Relaxed surfaces of Ca4Cu3Mn2O4S4 (Ibam)

Miller indices refer to the conventional cell with roughly a = 5.5 Å, b = 11.0 Å, c = 16.8 Å. A slab's termination, or an adsorbate's site, needn't be the most stable one. Unless it was free, the lattice is the bulk crystal's, which may come from another functional.

A (001) slab (16 Ca, 12 Cu, 8 Mn, 16 O and 16 S atoms), relaxed in r2SCAN with the first 22 atoms held:
68
Lattice="5.5133 0 0 0 11.0282 0 0 0 31.6648" pbc="T T F"
Ca 1.404 1.375 13.268
Ca 4.16 4.139 13.268
Ca 1.353 6.889 13.268
Ca 4.11 9.653 13.268
S 4.16 1.386 14.453
S 1.403 4.128 14.453
S 4.11 6.9 14.453
S 1.354 9.643 14.453
Cu 0 0 15.832
Cu 2.757 2.706 15.832
Cu 0 2.808 15.832
Cu 2.757 5.514 15.832
Cu 0 8.22 15.832
Cu 2.757 8.322 15.832
S 1.354 1.386 17.212
S 4.11 4.128 17.212
S 1.403 6.9 17.212
S 4.16 9.643 17.212
Ca 4.11 1.375 18.396
Ca 1.353 4.139 18.396
Ca 4.16 6.889 18.396
Ca 1.404 9.653 18.396
S 4.017 6.901 6.658
Cu 2.642 8.205 7.644
Cu 5.382 8.147 7.717
Cu 2.727 5.607 7.765
S 1.263 9.446 8.757
S 1.505 4.284 8.929
S 4.183 1.328 9.021
Ca 1.436 1.426 9.833
Ca 4.252 3.944 9.95
Ca 4.079 9.796 10.054
Ca 1.359 6.858 10.183
O 2.612 0.115 11.616
Mn 4.167 1.38 11.557
O 0.212 2.614 11.594
Mn 1.434 4.123 11.613
O 5.394 5.394 11.596
O 2.856 8.381 11.578
O 2.962 2.916 11.69
O 0.091 8.134 11.673
Mn 1.353 9.651 11.683
O 5.364 10.861 11.73
O 2.627 5.668 11.758
Mn 4.122 6.887 11.81
O 5.385 0.153 19.908
Mn 1.365 1.374 19.856
O 2.607 5.348 19.934
O 2.846 2.621 19.992
Mn 4.109 4.137 19.98
O 5.369 5.627 20.047
O 0.204 8.428 19.973
O 0.098 2.865 20.087
Mn 1.41 6.894 20.106
O 2.966 8.13 20.068
Mn 4.19 9.637 20.051
O 2.638 10.911 20.067
Ca 4.115 1.345 21.482
Ca 1.321 4.281 21.612
Ca 1.493 9.459 21.713
Ca 4.191 6.94 21.83
S 1.425 6.843 22.642
S 4.259 9.797 22.734
S 4.019 3.931 22.91
Cu 5.481 0.092 23.899
Cu 2.623 2.632 23.949
Cu 5.396 2.69 24.022
S 1.258 1.385 25.006

A (001) slab (16 Ca, 12 Cu, 8 Mn, 16 O and 16 S atoms, net moment 2.9 μB), relaxed in r2SCAN with the first 22 atoms held:
68
Lattice="5.5133 0 0 0 11.0282 0 0 0 30.2853" pbc="T T F"
Ca 1.404 1.375 13.268
Ca 4.16 4.139 13.268
Ca 1.353 6.889 13.268
Ca 4.11 9.653 13.268
S 4.16 1.386 14.453
S 1.403 4.128 14.453
S 4.11 6.9 14.453
S 1.354 9.643 14.453
Cu 0 0 15.832
Cu 2.757 2.706 15.832
Cu 0 2.808 15.832
Cu 2.757 5.514 15.832
Cu 0 8.22 15.832
Cu 2.757 8.322 15.832
S 1.354 1.386 17.212
S 4.11 4.128 17.212
S 1.403 6.9 17.212
S 4.16 9.643 17.212
Ca 4.11 1.375 18.396
Ca 1.353 4.139 18.396
Ca 4.16 6.889 18.396
Ca 1.404 9.653 18.396
Cu 0 0 7.724
Cu 2.757 5.514 7.724
Cu 5.45 2.586 7.857
Cu 2.693 2.928 7.857
Cu 2.82 8.1 7.857
Cu 0.064 8.442 7.857
S 3.879 1.213 8.385
S 1.123 4.301 8.385
S 4.391 6.727 8.385
S 1.634 9.815 8.385
Ca 1.428 1.343 10.164
Ca 4.185 4.171 10.164
Ca 1.329 6.857 10.164
Ca 4.085 9.686 10.164
O 0 0 11.556
O 2.757 0 11.639
O 0.037 2.749 11.559
O 2.794 2.766 11.559
O 0 5.514 11.639
O 2.757 5.514 11.556
O 2.72 8.263 11.559
O 5.476 8.28 11.559
Mn 4.158 1.388 11.812
Mn 1.401 4.126 11.812
Mn 4.112 6.902 11.812
Mn 1.355 9.64 11.812
O 0 0 19.822
O 2.757 0 19.834
O 0 5.514 19.834
O 2.757 5.514 19.822
O 2.723 2.759 19.858
O 5.48 2.755 19.858
O 0.034 8.273 19.858
O 2.79 8.269 19.858
Mn 1.363 1.379 20.042
Mn 4.119 4.135 20.042
Mn 1.394 6.893 20.042
Mn 4.151 9.649 20.042
Ca 4.124 1.387 21.772
Ca 1.367 4.127 21.772
Ca 4.146 6.901 21.772
Ca 1.39 9.641 21.772
S 1.367 1.371 22.436
S 4.124 4.143 22.436
S 1.389 6.885 22.436
S 4.146 9.657 22.436

A (012) slab (32 Ca, 24 Cu, 16 Mn, 32 O and 32 S atoms), relaxed in r2SCAN with the first 50 atoms held:
136
Lattice="5.5133 0 0 0 27.6322 0 0 0 27.9212" pbc="T T F"
S 4.16 2.782 11.549
S 1.354 16.598 11.549
Ca 4.16 9.55 11.716
Ca 1.353 23.366 11.716
Mn 4.152 12.712 12.101
Mn 1.361 26.528 12.101
Ca 1.404 2.06 12.488
Ca 4.11 15.876 12.488
S 1.403 8.845 12.668
S 4.11 22.661 12.668
O 0 0 12.935
O 2.757 0 12.935
Cu 2.757 6.908 12.935
O 0 13.816 12.935
O 2.757 13.816 12.935
Cu 2.757 20.724 12.935
S 1.403 4.971 13.201
S 4.11 18.787 13.201
Ca 1.404 11.756 13.381
Ca 4.11 25.573 13.381
Mn 4.152 1.104 13.768
Mn 1.361 14.92 13.768
Ca 4.16 4.266 14.153
Ca 1.353 18.082 14.153
S 4.16 11.034 14.32
S 1.354 24.851 14.32
O 0.028 2.199 14.594
O 2.784 2.202 14.597
Cu 0 9.068 14.565
Cu 2.757 9.149 14.626
O 2.729 16.019 14.597
O 5.486 16.015 14.594
Cu 0 22.884 14.565
Cu 2.757 22.966 14.626
S 4.11 7.183 14.871
S 1.403 20.999 14.871
Ca 1.404 0.135 15.038
Ca 4.11 13.952 15.038
Mn 1.396 3.297 15.423
Mn 4.118 17.113 15.423
Ca 1.353 6.461 15.81
Ca 4.16 20.277 15.81
S 1.354 13.247 15.99
S 4.16 27.063 15.99
O 0 4.401 16.256
O 2.757 4.401 16.256
Cu 0 11.31 16.256
O 0 18.218 16.256
O 2.757 18.218 16.256
Cu 0 25.126 16.256
S 4.129 2.545 7.368
S 1.385 16.361 7.368
Ca 1.37 8.953 7.714
Ca 4.144 22.769 7.714
Cu 4.132 0.406 7.779
Cu 1.381 14.222 7.779
O 5.463 7.239 8.134
O 2.788 7.255 8.117
S 1.382 12.058 8.149
O 0.05 21.055 8.134
O 2.725 21.071 8.116
S 4.131 25.874 8.149
Ca 4.114 5.329 8.266
Ca 1.4 19.145 8.266
Cu 2.619 2.202 8.947
Mn 4.128 8.235 8.898
Cu 2.895 16.018 8.947
Mn 1.386 22.051 8.898
Cu 0.105 2.213 8.974
Cu 5.408 16.029 8.974
Ca 4.142 11.608 9.188
Ca 1.371 25.424 9.188
S 1.364 4.328 9.362
S 4.149 18.144 9.362
O 2.814 9.482 9.541
O 2.699 23.298 9.541
O 5.464 9.468 9.56
O 0.05 23.285 9.56
S 1.374 0.579 9.99
Ca 1.367 7.056 10.007
S 4.14 14.395 9.99
Ca 4.146 20.872 10.007
Mn 1.392 10.561 10.378
Mn 4.122 24.377 10.378
Ca 1.387 13.751 10.778
Ca 4.126 27.567 10.778
S 4.126 6.623 11.058
S 1.388 20.439 11.058
Cu 0.003 4.637 11.225
Cu 2.784 4.591 11.164
Cu 2.729 18.407 11.164
Cu 5.51 18.453 11.224
O 0.012 11.626 11.294
O 2.791 11.618 11.294
O 2.722 25.434 11.294
O 5.502 25.442 11.295
S 1.386 9.389 16.544
S 4.126 23.205 16.544
Ca 4.142 2.307 16.703
Ca 1.371 16.123 16.703
Mn 4.128 5.502 17.143
Mn 1.386 19.317 17.142
Ca 4.093 8.63 17.259
Ca 1.42 22.446 17.26
S 1.315 1.658 17.587
S 4.198 15.474 17.587
O 5.464 6.747 17.946
O 0.05 20.562 17.945
O 2.67 6.541 17.99
O 2.843 20.356 17.989
Ca 1.396 4.498 18.305
Ca 1.967 11.672 18.345
Ca 4.117 18.314 18.305
Ca 3.546 25.491 18.344
S 4.685 11.612 18.416
S 0.828 25.427 18.417
Cu 0.153 0.093 18.796
Mn 1.428 7.957 18.776
Cu 5.361 13.907 18.796
Mn 4.085 21.772 18.776
Cu 2.529 0.754 19.107
Cu 2.984 14.568 19.106
O 3.116 8.892 19.354
O 2.395 22.705 19.355
S 4.241 4.081 19.458
S 1.272 17.896 19.457
Ca 4.169 6.862 19.885
Ca 1.343 20.677 19.885
Cu 4.426 2.004 19.962
Cu 1.088 15.819 19.961
Mn 4.645 9.913 20.058
Mn 0.866 23.727 20.058
O 0.223 8.379 20.285
S 1.467 13.697 20.345
O 5.289 22.193 20.287
S 4.047 27.515 20.346

A (010) slab (16 Ca, 12 Cu, 8 Mn, 16 O and 16 S atoms), relaxed in r2SCAN with the first 28 atoms held:
68
Lattice="5.5133 0 0 0 16.6448 0 0 0 26.0527" pbc="T T F"
Ca 1.353 1.597 11.644
Ca 4.16 6.725 11.644
Ca 4.16 9.92 11.644
Ca 1.353 15.048 11.644
Mn 4.118 0 11.653
S 4.11 2.782 11.655
S 1.403 5.541 11.655
Mn 1.396 8.322 11.653
S 1.403 11.104 11.655
S 4.11 13.863 11.655
O 2.729 0 13.024
O 5.486 0 13.029
Cu 0 4.161 12.975
O 0.028 8.322 13.029
O 2.784 8.322 13.024
Cu 0 12.484 12.975
Cu 2.757 4.161 13.077
Cu 2.757 12.484 13.077
Mn 1.361 0 14.4
Ca 4.11 1.597 14.408
S 1.354 2.782 14.398
S 4.16 5.541 14.398
Ca 1.404 6.725 14.408
Mn 4.152 8.322 14.4
Ca 1.404 9.92 14.408
S 4.16 11.104 14.398
S 1.354 13.863 14.398
Ca 4.11 15.048 14.408
O 5.093 0 7.866
O 0.419 8.322 7.866
Mn 1.197 0 8.853
Ca 4.159 1.662 8.887
Ca 1.354 6.661 8.888
Mn 4.315 8.322 8.853
Ca 1.354 9.984 8.888
Ca 4.159 14.983 8.887
S 1.386 2.702 8.986
S 4.127 5.621 8.986
S 4.127 11.024 8.986
S 1.386 13.943 8.986
Cu 2.756 4.162 10.139
Cu 2.756 12.483 10.139
O 2.849 0 10.152
Cu 5.512 4.161 10.153
O 2.664 8.322 10.152
Cu 5.512 12.484 10.153
O 0.05 0 10.488
O 5.464 8.322 10.488
O 2.806 0 15.564
O 2.707 8.322 15.565
O 0.093 0 15.901
Cu 2.756 4.161 15.899
Cu 5.513 4.162 15.914
O 5.42 8.322 15.901
Cu 2.756 12.484 15.899
Cu 5.513 12.483 15.914
S 4.142 2.702 17.067
S 1.371 5.621 17.066
S 1.371 11.024 17.066
S 4.142 13.943 17.067
Mn 3.954 0 17.2
Ca 1.402 1.662 17.166
Ca 4.11 6.661 17.165
Mn 1.558 8.322 17.2
Ca 4.11 9.984 17.165
Ca 1.402 14.983 17.166
O 2.336 0 18.187
O 3.176 8.322 18.187

A (011) slab (32 Ca, 24 Cu, 16 Mn, 32 O and 32 S atoms, net moment 0.3 μB), relaxed in r2SCAN with the first 70 atoms held:
136
Lattice="5.5133 0 0 0 19.9668 0 0 0 33.4069" pbc="T T F"
Mn 4.118 3.81 12.107
Mn 1.361 13.793 12.107
S 1.354 7.645 12.859
S 4.11 17.628 12.859
Ca 1.353 2.474 12.982
Ca 4.11 12.457 12.982
O 2.729 4.567 13.25
O 5.486 14.551 13.25
O 5.486 4.57 13.254
Cu 0 9.56 13.252
O 2.729 14.553 13.254
Cu 2.757 19.544 13.252
Ca 4.11 6.663 13.522
Ca 1.353 16.647 13.522
S 4.11 1.492 13.645
S 1.354 11.475 13.645
Mn 1.361 5.327 14.397
Mn 4.118 15.311 14.397
S 4.16 9.175 15.169
S 1.403 19.159 15.169
Ca 4.11 4 15.286
Ca 1.353 13.984 15.286
Cu 0 1.071 15.508
Cu 2.757 11.055 15.508
Cu 2.757 1.128 15.593
O 0 6.091 15.55
O 2.757 6.091 15.55
Cu 0 11.111 15.593
O 0 16.075 15.55
O 2.757 16.075 15.55
Ca 1.404 8.182 15.814
Ca 4.16 18.166 15.814
S 1.354 3.007 15.931
S 4.11 12.99 15.931
Mn 4.152 6.855 16.703
Mn 1.396 16.839 16.703
S 4.16 0.707 17.455
S 1.403 10.69 17.455
Ca 1.404 5.519 17.579
Ca 4.16 15.503 17.579
Cu 0 2.622 17.849
O 0.028 7.613 17.847
Cu 2.757 12.606 17.849
O 2.784 17.596 17.847
O 2.784 7.615 17.85
O 0.028 17.599 17.85
Ca 4.16 9.709 18.118
Ca 1.404 19.692 18.118
S 4.16 4.538 18.242
S 1.403 14.521 18.242
Mn 1.396 8.373 18.994
Mn 4.152 18.356 18.994
S 1.354 2.238 19.766
S 4.11 12.221 19.766
Ca 4.16 7.046 19.883
Ca 1.404 17.029 19.883
Cu 2.757 4.117 20.104
O 0 9.137 20.147
O 2.757 9.137 20.147
Cu 0 14.1 20.104
O 0 19.12 20.147
O 2.757 19.12 20.147
Cu 0 4.173 20.189
Cu 2.757 14.157 20.189
Ca 4.11 1.244 20.411
Ca 1.353 11.228 20.411
S 1.403 6.053 20.528
S 4.16 16.036 20.528
Mn 4.118 9.901 21.3
Mn 1.361 19.884 21.3
Mn 4.145 0.711 7.588
S 1.372 4.482 8.265
S 4.226 14.626 8.383
Ca 4.187 9.885 8.525
Cu 1.386 6.572 8.647
O 0 1.49 8.734
O 2.776 1.48 8.736
Ca 1.419 13.472 8.722
Ca 1.381 19.588 8.66
O 2.833 11.621 8.821
S 1.422 8.658 8.926
O 0.016 11.624 8.851
S 4.137 18.55 8.921
Ca 4.133 3.773 8.952
Cu 5.113 16.549 9.012
Mn 1.382 2.438 9.688
Mn 4.17 12.494 9.721
Ca 1.413 10.975 10.579
S 1.366 16.217 10.557
Ca 4.149 1.017 10.698
S 4.114 6.1 10.676
Cu 0.042 7.969 10.727
Cu 2.708 8.02 10.85
Cu 2.86 18.006 10.885
O 2.751 3.04 10.966
O 5.507 3.048 10.967
O 2.754 13.095 11.008
O 5.474 13.069 11.068
Cu 5.502 18.067 11.064
Ca 1.354 5.172 11.234
Ca 4.081 15.097 11.239
S 4.155 9.853 11.392
S 1.388 19.915 11.407
S 4.129 3.715 22.011
S 1.351 13.801 22.045
Cu 2.93 5.655 22.178
Ca 1.369 8.589 22.157
Ca 4.116 18.585 22.162
O 2.704 0.637 22.517
O 5.501 0.62 22.491
O 0.008 10.565 22.452
O 2.702 10.57 22.453
Ca 1.39 2.614 22.718
Cu 2.788 15.702 22.711
Cu 5.413 15.72 22.689
S 1.364 17.522 22.735
Ca 4.101 12.681 22.865
S 4.101 7.399 23.002
Mn 1.351 11.191 23.704
Mn 4.126 1.305 23.838
Ca 1.332 19.788 24.402
S 4.115 15.028 24.522
Cu 2.566 6.967 24.557
Cu 0.056 7.128 24.643
O 2.699 12.059 24.623
O 5.51 12.06 24.616
O 0.075 2.407 24.688
O 2.795 2.539 24.687
Ca 4.223 4.271 24.723
Ca 4.103 10.234 24.652
Cu 4.1 17.135 24.782
Ca 1.346 13.773 24.959
S 1.361 8.961 25.069
S 4.093 19.219 25.236
S 1.279 5.488 25.675
Mn 1.411 3.17 25.805
